Relaxed structures from a DFT study of these cases:
- phenylphosphonic acid adsorbed on amorphous HfO2 with 6.7 OH per nm²
- the reaction PhPO3H2 → C6H6O3P* + H* (by O-H scission; PhPO3H2 = phenylphosphonic acid) on amorphous HfO2 with 6.7 OH per nm²
- the reaction OH* + PhPO3H2 → C6H6O3P* + H2O (PhPO3H2 = phenylphosphonic acid) on amorphous HfO2 with 6.7 OH per nm²
- the reaction OH* + PhPO3H2 → C6H6O3P* + H2O (with further changes of bonds; PhPO3H2 = phenylphosphonic acid) on amorphous HfO2 with 6.7 OH per nm²

They can include metastable forms and reference structures, such as a clean host or a free molecule. Learned potentials proposed many of the starting structures, and made any amorphous part.

A slab (C6H19Hf28O65P), relaxed in r2SCAN+rVV10 with the first 49 atoms held:
119
Lattice="11.0452 0 0 -0.3012 10.8186 0 0 0 35" pbc="T T F"
H 3.936 6.808 6
O 4.147 7.473 6.655
H 0.503 1.544 7.021
H 2.618 3.776 7.005
O 1.034 0.885 7.479
O 1.971 3.436 7.627
H 6.892 8.544 7.691
O 1.544 9.102 7.869
O 9.528 8.735 8.066
Hf 3.057 7.979 8.209
H 4.377 10.627 8.22
O 2.018 6.307 8.3
O 4.565 9.685 8.311
O 6.901 8.257 8.61
Hf -0.088 9.996 8.559
O 10.165 4.413 8.75
Hf 2.333 1.742 8.914
O 4.261 1.958 8.916
Hf 1.026 4.792 8.981
H 6.879 6.044 8.958
O 9.872 0.572 9.287
O 6.962 5.309 9.578
O 7.571 2.533 9.751
Hf 8.725 8.243 9.782
O 1.72 0.124 9.932
Hf 5.617 9.168 10.042
O 1.548 3.061 10.13
Hf 8.717 4.309 10.109
O 3.958 7.954 10.117
Hf 5.618 2.347 10.356
O 9.403 6.454 10.389
O 10.53 9.066 10.431
O 5.564 0.263 10.567
Hf 8.797 1.012 10.78
O 7.66 9.826 10.836
O 0.983 5.385 10.872
O 5.046 4.194 10.951
O 6.887 7.56 10.973
O 9.74 2.813 11.216
Hf 6.206 5.764 11.69
O 1.466 8.172 11.661
Hf 0.733 10.249 11.7
Hf -0.152 6.857 11.828
Hf 0.517 3.438 11.92
O 7.726 4.499 11.956
O 4.279 2.079 12.061
O 6.846 1.814 12.203
Hf 3.387 7.977 12.179
O 5.192 9.052 12.168
O 9.963 0.173 12.236
O 0.993 1.493 12.353
O 4.198 6.132 12.369
O 2.776 10.165 12.534
O 10.286 5.05 12.587
Hf 5.213 0.306 12.654
Hf 4.051 3.954 12.845
O 9.399 8.106 12.838
Hf 7.386 8.757 12.765
O 2.073 4.034 13.154
O 6.821 6.86 13.405
Hf 7.455 3.106 13.612
O 6.705 10.458 13.614
O 5.801 4.359 13.704
O 0.435 9.892 13.717
O 0.404 6.847 13.925
Hf 10.728 1.061 13.969
O -0.076 3.161 14.169
O 8.82 1.738 14.3
O 3 8.127 14.258
O 4.384 0.134 14.485
Hf 10.289 5.132 14.569
Hf 2.221 10.087 14.729
O 3.818 2.824 14.803
O 8.31 4.73 14.757
Hf 10.154 8.597 14.782
O 7.857 8.637 14.927
O 6.472 1.906 15.038
H 5.761 5.08 15.013
O 1.489 1.244 15.086
Hf 1.858 3.299 15.08
O 3.272 5.311 15.136
Hf 7.529 6.607 15.196
O 9.598 10.48 15.275
Hf 7.891 0.193 15.398
Hf 1.911 6.828 15.378
O 9.508 6.795 15.65
O 0.792 4.996 15.831
Hf 4.76 1.448 15.95
O 5.897 5.59 15.937
O 0.958 8.628 15.868
O 6.164 0.022 16.646
O 2.998 10.804 16.664
Hf 4.177 4.92 16.919
O 2.597 3.468 17.146
O 8.645 1.401 17.187
O 2.859 6.6 17.246
H 2.629 0.126 17.343
O 5.213 3.078 17.332
H 5.815 10.127 17.285
H 6.176 3.131 17.388
O 8.101 9.756 17.465
H 1.872 3.824 17.674
P 8.854 0.214 18.112
H 2.929 7.077 18.075
H -0.039 2.181 18.355
C 10.556 0.109 18.675
C 0.334 1.234 18.732
O 4.673 5.631 18.724
H 10.111 8.816 19.032
C 10.742 9.694 19.111
C 1.619 1.133 19.256
H 2.263 2.003 19.289
H 5.287 5.15 19.283
O 8.001 0.389 19.465
C 0.981 9.593 19.626
C 1.788 10.724 19.712
H 8.223 1.198 19.939
H 1.355 8.633 19.963
H 2.791 10.646 20.113

A slab (C6H19Hf28O65P), relaxed in r2SCAN+rVV10 with the first 49 atoms held:
119
Lattice="11.0452 0 0 -0.3012 10.8186 0 0 0 35" pbc="T T F"
H 3.936 6.808 6
O 4.146 7.474 6.655
H 0.503 1.544 7.021
H 2.618 3.776 7.005
O 1.034 0.885 7.479
O 1.971 3.436 7.627
H 6.892 8.544 7.691
O 1.544 9.102 7.87
O 9.528 8.735 8.066
Hf 3.057 7.979 8.209
H 4.377 10.627 8.22
O 2.018 6.307 8.3
O 4.565 9.685 8.312
O 6.901 8.256 8.61
Hf -0.088 9.996 8.558
O 10.165 4.413 8.75
Hf 2.333 1.742 8.914
O 4.261 1.958 8.916
Hf 1.026 4.792 8.981
H 6.879 6.044 8.958
O 9.872 0.572 9.287
O 6.962 5.309 9.578
O 7.57 2.533 9.751
Hf 8.725 8.243 9.782
O 1.72 0.124 9.932
Hf 5.617 9.168 10.042
O 1.548 3.061 10.13
Hf 8.717 4.309 10.109
O 3.958 7.954 10.117
Hf 5.618 2.347 10.356
O 9.403 6.454 10.39
O 10.53 9.066 10.431
O 5.564 0.263 10.567
Hf 8.797 1.012 10.78
O 7.66 9.826 10.836
O 0.983 5.385 10.872
O 5.046 4.194 10.951
O 6.887 7.56 10.973
O 9.74 2.813 11.216
Hf 6.206 5.764 11.69
O 1.466 8.172 11.661
Hf 0.732 10.249 11.7
Hf -0.152 6.857 11.828
Hf 0.517 3.438 11.92
O 7.726 4.499 11.956
O 4.279 2.08 12.061
O 6.846 1.814 12.203
Hf 3.387 7.977 12.179
O 5.192 9.052 12.168
O 10.02 0.184 12.209
O 1.035 1.514 12.363
O 4.183 6.126 12.357
O 10.289 5.051 12.617
O 2.795 10.165 12.554
Hf 5.22 0.307 12.68
Hf 3.964 3.931 12.756
O 9.398 8.101 12.85
Hf 7.373 8.728 12.799
O 2.036 4.125 13.145
O 6.762 6.861 13.445
Hf 7.516 3.07 13.62
O 5.783 4.425 13.642
O 6.708 10.445 13.633
O 0.46 9.892 13.727
O 0.427 6.844 13.942
Hf 10.773 1.053 13.973
O 8.847 1.721 14.219
O -0.045 3.154 14.203
O 3.036 8.113 14.256
H 5.512 4.952 14.412
O 4.4 0.171 14.518
O 3.824 2.811 14.536
Hf 10.311 5.135 14.607
Hf 2.258 10.089 14.738
O 8.301 4.713 14.78
Hf 10.166 8.585 14.792
O 6.445 1.947 14.938
O 7.878 8.639 14.967
O 1.532 1.238 15.092
Hf 1.914 3.304 15.072
O 3.388 5.263 15.223
Hf 7.518 6.606 15.269
O 9.598 10.491 15.251
Hf 7.883 0.237 15.403
Hf 1.977 6.82 15.397
O 9.535 6.788 15.677
O 0.88 4.987 15.833
Hf 4.68 1.611 15.935
O 0.994 8.606 15.875
O 6.043 6.03 16.429
O 3.336 0.018 16.682
O 6.117 0.193 16.692
O 8.487 1.744 16.945
O 3.056 3.069 16.922
H 6.514 3.292 16.937
Hf 4.396 5.067 16.977
O 5.556 3.271 17.072
H 5.499 10.178 17.052
O 3.033 6.766 17.209
H 2.627 0.185 17.314
O 8.217 10.169 17.504
H 2.626 2.865 17.763
P 8.768 0.733 18.052
H 2.874 7.106 18.092
H 10.617 9.682 18.567
C 10.426 0.948 18.697
C -0.076 10.668 18.847
H 10.235 3.085 18.876
C 10.886 2.228 19.013
O 4.082 5.112 18.954
H 6.944 1.073 19.081
C 1.511 0.027 19.346
O 7.878 1.071 19.335
C 1.13 2.406 19.505
H 1.861 9.989 19.475
H 4.666 4.642 19.553
C 1.962 1.302 19.678
H 1.483 3.4 19.761
H 2.962 1.436 20.076

A slab (C6H19Hf28O65P), relaxed in r2SCAN+rVV10 with the first 49 atoms held:
119
Lattice="11.0452 0 0 -0.3012 10.8186 0 0 0 35" pbc="T T F"
H 3.936 6.808 6
O 4.146 7.474 6.655
H 0.503 1.544 7.021
H 2.618 3.776 7.006
O 1.034 0.885 7.479
O 1.971 3.436 7.627
H 6.892 8.544 7.691
O 1.544 9.102 7.87
O 9.528 8.735 8.066
Hf 3.057 7.979 8.209
H 4.377 10.627 8.22
O 2.018 6.307 8.3
O 4.565 9.685 8.312
O 6.901 8.256 8.61
Hf -0.088 9.996 8.558
O 10.165 4.413 8.75
Hf 2.333 1.742 8.914
O 4.261 1.958 8.916
Hf 1.026 4.792 8.981
H 6.879 6.044 8.958
O 9.872 0.572 9.287
O 6.962 5.309 9.578
O 7.57 2.533 9.751
Hf 8.725 8.243 9.782
O 1.72 0.124 9.932
Hf 5.617 9.168 10.042
O 1.548 3.061 10.13
Hf 8.717 4.309 10.109
O 3.958 7.954 10.117
Hf 5.618 2.347 10.356
O 9.403 6.454 10.39
O 10.53 9.066 10.431
O 5.564 0.263 10.567
Hf 8.797 1.012 10.78
O 7.66 9.826 10.836
O 0.983 5.385 10.872
O 5.046 4.194 10.951
O 6.887 7.56 10.973
O 9.74 2.813 11.216
Hf 6.206 5.764 11.69
O 1.466 8.172 11.661
Hf 0.732 10.249 11.7
Hf -0.152 6.857 11.828
Hf 0.517 3.438 11.92
O 7.726 4.499 11.956
O 4.279 2.08 12.061
O 6.846 1.814 12.203
Hf 3.387 7.977 12.179
O 5.192 9.052 12.168
O 9.959 0.171 12.262
O 0.981 1.482 12.342
O 4.172 6.119 12.335
Hf 5.17 0.304 12.645
O 10.298 5.04 12.598
O 2.797 10.168 12.566
Hf 4.013 4 12.747
O 9.414 8.108 12.783
Hf 7.39 8.683 12.756
O 2.079 3.874 13.168
O 6.788 6.853 13.436
O 6.691 10.446 13.513
Hf 7.482 3.127 13.61
O 5.762 4.229 13.576
O 0.451 9.918 13.73
O 0.402 6.879 13.911
Hf 10.781 1.067 13.994
O -0.082 3.157 14.248
O 8.847 1.714 14.269
O 3.076 8.101 14.273
O 4.42 0.206 14.531
Hf 10.214 5.166 14.582
Hf 10.153 8.601 14.746
O 8.263 4.719 14.792
H 5.757 4.861 14.841
Hf 2.245 10.125 14.767
O 7.98 8.763 14.865
O 3.19 5.21 15.009
H 4.736 7.948 15.002
O 1.578 1.233 15.073
O 6.549 1.873 15.078
Hf 7.905 0.125 15.17
Hf 1.853 3.344 15.172
O 3.887 2.891 15.316
Hf 7.39 6.681 15.407
Hf 1.913 6.809 15.398
O 9.63 10.534 15.403
O 9.459 6.843 15.584
O 5.531 8.051 15.566
O 0.741 5.072 15.829
O 5.85 5.28 15.774
O 1.011 8.637 15.852
Hf 4.93 1.369 16.106
H 5.213 8.159 16.506
O 3.16 10.67 16.702
O 6.57 0.02 16.806
Hf 4.187 4.709 16.772
O 3.002 6.505 17.179
O 2.356 3.638 17.255
H 6.057 10.028 17.297
O 7.212 6.919 17.455
H 2.668 10.568 17.52
O 5.045 2.874 17.61
H 1.681 4.2 17.651
H 3.454 7.165 17.74
O 5.09 8.091 18.142
H 5.672 3.013 18.325
O 5.243 5.572 18.364
P 6.01 6.917 18.432
H 8.594 7.789 19.423
C 6.699 7.024 20.08
C 7.989 7.517 20.28
H 4.928 6.258 21.025
C 5.926 6.652 21.181
C 8.496 7.64 21.567
H 9.5 8.019 21.717
C 6.435 6.775 22.465
C 7.721 7.271 22.66
H 5.833 6.481 23.316
H 8.119 7.364 23.663

A slab (C6H19Hf28O65P), relaxed in r2SCAN+rVV10 with the first 49 atoms held:
119
Lattice="11.0452 0 0 -0.3012 10.8186 0 0 0 35" pbc="T T F"
H 3.936 6.808 6
O 4.146 7.474 6.655
H 0.503 1.544 7.021
H 2.618 3.776 7.006
O 1.034 0.885 7.479
O 1.971 3.436 7.627
H 6.892 8.544 7.691
O 1.544 9.102 7.87
O 9.528 8.735 8.066
Hf 3.057 7.979 8.209
H 4.377 10.627 8.22
O 2.018 6.307 8.3
O 4.565 9.685 8.312
O 6.901 8.256 8.61
Hf -0.088 9.996 8.558
O 10.165 4.413 8.75
Hf 2.333 1.742 8.914
O 4.261 1.958 8.916
Hf 1.026 4.792 8.981
H 6.879 6.044 8.958
O 9.872 0.572 9.287
O 6.962 5.309 9.578
O 7.57 2.533 9.751
Hf 8.725 8.243 9.782
O 1.72 0.124 9.932
Hf 5.617 9.168 10.042
O 1.548 3.061 10.13
Hf 8.717 4.309 10.109
O 3.958 7.954 10.117
Hf 5.618 2.347 10.356
O 9.403 6.454 10.39
O 10.53 9.066 10.431
O 5.564 0.263 10.567
Hf 8.797 1.012 10.78
O 7.66 9.826 10.836
O 0.983 5.385 10.872
O 5.046 4.194 10.951
O 6.887 7.56 10.973
O 9.74 2.813 11.216
Hf 6.206 5.764 11.69
O 1.466 8.172 11.661
Hf 0.732 10.249 11.7
Hf -0.152 6.857 11.828
Hf 0.517 3.438 11.92
O 7.726 4.499 11.956
O 4.279 2.08 12.061
O 6.846 1.814 12.203
Hf 3.387 7.977 12.179
O 5.192 9.052 12.168
O 9.959 0.171 12.263
O 0.98 1.482 12.342
O 4.172 6.118 12.335
Hf 5.17 0.304 12.645
O 10.298 5.04 12.598
O 2.797 10.168 12.566
Hf 4.013 3.999 12.748
O 9.415 8.108 12.784
Hf 7.39 8.683 12.756
O 2.078 3.875 13.169
O 6.787 6.853 13.436
O 6.691 10.446 13.513
Hf 7.482 3.126 13.609
O 5.763 4.23 13.575
O 0.45 9.918 13.731
O 0.403 6.879 13.911
Hf 10.781 1.067 13.994
O -0.082 3.158 14.249
O 8.847 1.714 14.27
O 3.076 8.101 14.273
O 4.42 0.204 14.531
Hf 10.215 5.166 14.581
Hf 10.153 8.602 14.747
O 8.263 4.721 14.79
H 5.756 4.861 14.84
Hf 2.245 10.125 14.768
O 7.98 8.763 14.865
O 3.19 5.211 15.011
H 4.735 7.946 15.004
O 1.578 1.233 15.073
O 6.549 1.873 15.077
Hf 7.905 0.125 15.171
Hf 1.854 3.345 15.173
O 3.887 2.891 15.312
Hf 7.39 6.68 15.405
Hf 1.913 6.81 15.399
O 9.629 10.534 15.402
O 9.46 6.842 15.585
O 5.53 8.05 15.568
O 0.741 5.073 15.831
O 5.85 5.279 15.772
O 1.011 8.637 15.852
Hf 4.929 1.37 16.105
H 5.213 8.162 16.507
O 3.159 10.672 16.702
O 6.57 0.022 16.806
Hf 4.189 4.711 16.774
O 3.004 6.507 17.18
O 2.358 3.638 17.255
H 6.061 10.034 17.304
O 7.213 6.915 17.451
H 2.662 10.577 17.519
O 5.042 2.874 17.61
H 1.682 4.199 17.651
H 3.459 7.167 17.74
O 5.09 8.092 18.154
H 5.659 3.009 18.334
O 5.247 5.574 18.363
P 6.015 6.919 18.433
H 8.752 7.05 19.399
C 6.718 7.028 20.075
C 8.099 7.08 20.262
H 4.795 7.033 21.04
C 5.87 7.07 21.184
C 8.625 7.172 21.546
H 9.698 7.213 21.686
C 6.398 7.16 22.463
C 7.776 7.211 22.645
H 5.736 7.191 23.321
H 8.188 7.282 23.645

A slab (C6H21Hf28O66P), relaxed in r2SCAN+rVV10 with the first 49 atoms held:
122
Lattice="11.0452 0 0 -0.3012 10.8186 0 0 0 35" pbc="T T F"
H 3.936 6.808 6
O 4.147 7.473 6.655
H 0.503 1.544 7.021
H 2.618 3.776 7.005
O 1.034 0.885 7.479
O 1.971 3.436 7.627
H 6.892 8.544 7.691
O 1.544 9.102 7.869
O 9.528 8.735 8.066
Hf 3.057 7.979 8.209
H 4.377 10.627 8.22
O 2.018 6.307 8.3
O 4.565 9.685 8.311
O 6.901 8.257 8.61
Hf -0.088 9.996 8.559
O 10.165 4.413 8.75
Hf 2.333 1.742 8.914
O 4.261 1.958 8.916
Hf 1.026 4.792 8.981
H 6.879 6.044 8.958
O 9.872 0.572 9.287
O 6.962 5.309 9.578
O 7.571 2.533 9.751
Hf 8.725 8.243 9.782
O 1.72 0.124 9.932
Hf 5.617 9.168 10.042
O 1.548 3.061 10.13
Hf 8.717 4.309 10.109
O 3.958 7.954 10.117
Hf 5.618 2.347 10.356
O 9.403 6.454 10.389
O 10.53 9.066 10.431
O 5.564 0.263 10.567
Hf 8.797 1.012 10.78
O 7.66 9.826 10.836
O 0.983 5.385 10.872
O 5.046 4.194 10.951
O 6.887 7.56 10.973
O 9.74 2.813 11.216
Hf 6.206 5.764 11.69
O 1.466 8.172 11.661
Hf 0.733 10.249 11.7
Hf -0.152 6.857 11.828
Hf 0.517 3.438 11.92
O 7.726 4.499 11.956
O 4.279 2.079 12.061
O 6.846 1.814 12.203
Hf 3.387 7.977 12.179
O 5.192 9.052 12.168
O 9.962 0.166 12.264
O 0.983 1.48 12.339
O 4.171 6.115 12.328
Hf 5.173 0.303 12.635
O 10.298 5.037 12.593
O 2.798 10.175 12.556
Hf 4.012 4.005 12.736
O 9.411 8.104 12.781
Hf 7.383 8.667 12.765
O 2.086 3.857 13.168
O 6.774 6.851 13.491
O 6.696 10.445 13.492
Hf 7.46 3.142 13.62
O 5.737 4.244 13.612
O 0.458 9.912 13.728
O 0.413 6.864 13.898
Hf 10.788 1.07 13.987
O -0.077 3.157 14.236
O 3.028 8.104 14.247
O 8.854 1.738 14.252
O 4.431 0.169 14.53
Hf 10.204 5.157 14.578
Hf 10.158 8.614 14.733
O 8.258 4.714 14.762
Hf 2.255 10.092 14.753
H 5.65 5.014 14.871
O 7.957 8.762 14.862
O 3.163 5.169 15.034
Hf 7.917 0.143 15.134
O 1.573 1.225 15.074
O 6.552 1.869 15.081
Hf 1.836 3.336 15.174
O 3.879 2.854 15.393
Hf 1.914 6.8 15.356
O 9.633 10.535 15.394
Hf 7.428 6.68 15.467
O 9.486 6.866 15.554
O 0.721 5.059 15.833
O 5.731 5.434 15.798
O 0.994 8.614 15.863
Hf 4.949 1.305 16.108
O 3.13 10.655 16.713
O 6.253 10.708 16.704
Hf 4.158 4.6 16.796
O 6.278 7.942 16.786
H 5.382 7.594 16.886
H 6.126 9.744 16.876
O 3.031 6.499 17.163
O 2.303 3.596 17.278
O 7.907 5.705 17.349
H 2.518 10.716 17.451
O 5.105 2.799 17.608
H 1.621 4.153 17.675
H 2.681 6.751 18.023
H 6.922 7.809 18.136
H 5.62 2.9 18.411
O 4.856 5.205 18.68
P 7.966 6.081 18.801
H 4.631 6.1 18.946
O 7.436 7.537 19.001
H 9.997 8.123 19.13
H 6.184 5.047 19.324
C 9.65 6.017 19.386
C 10.439 7.167 19.385
H 9.611 3.89 19.699
C 10.224 4.783 19.702
O 7.165 5.082 19.685
C 0.741 7.086 19.72
H 1.341 7.989 19.743
C 0.526 4.703 20.025
C 1.308 5.856 20.042
H 0.97 3.746 20.274
H 2.355 5.786 20.317
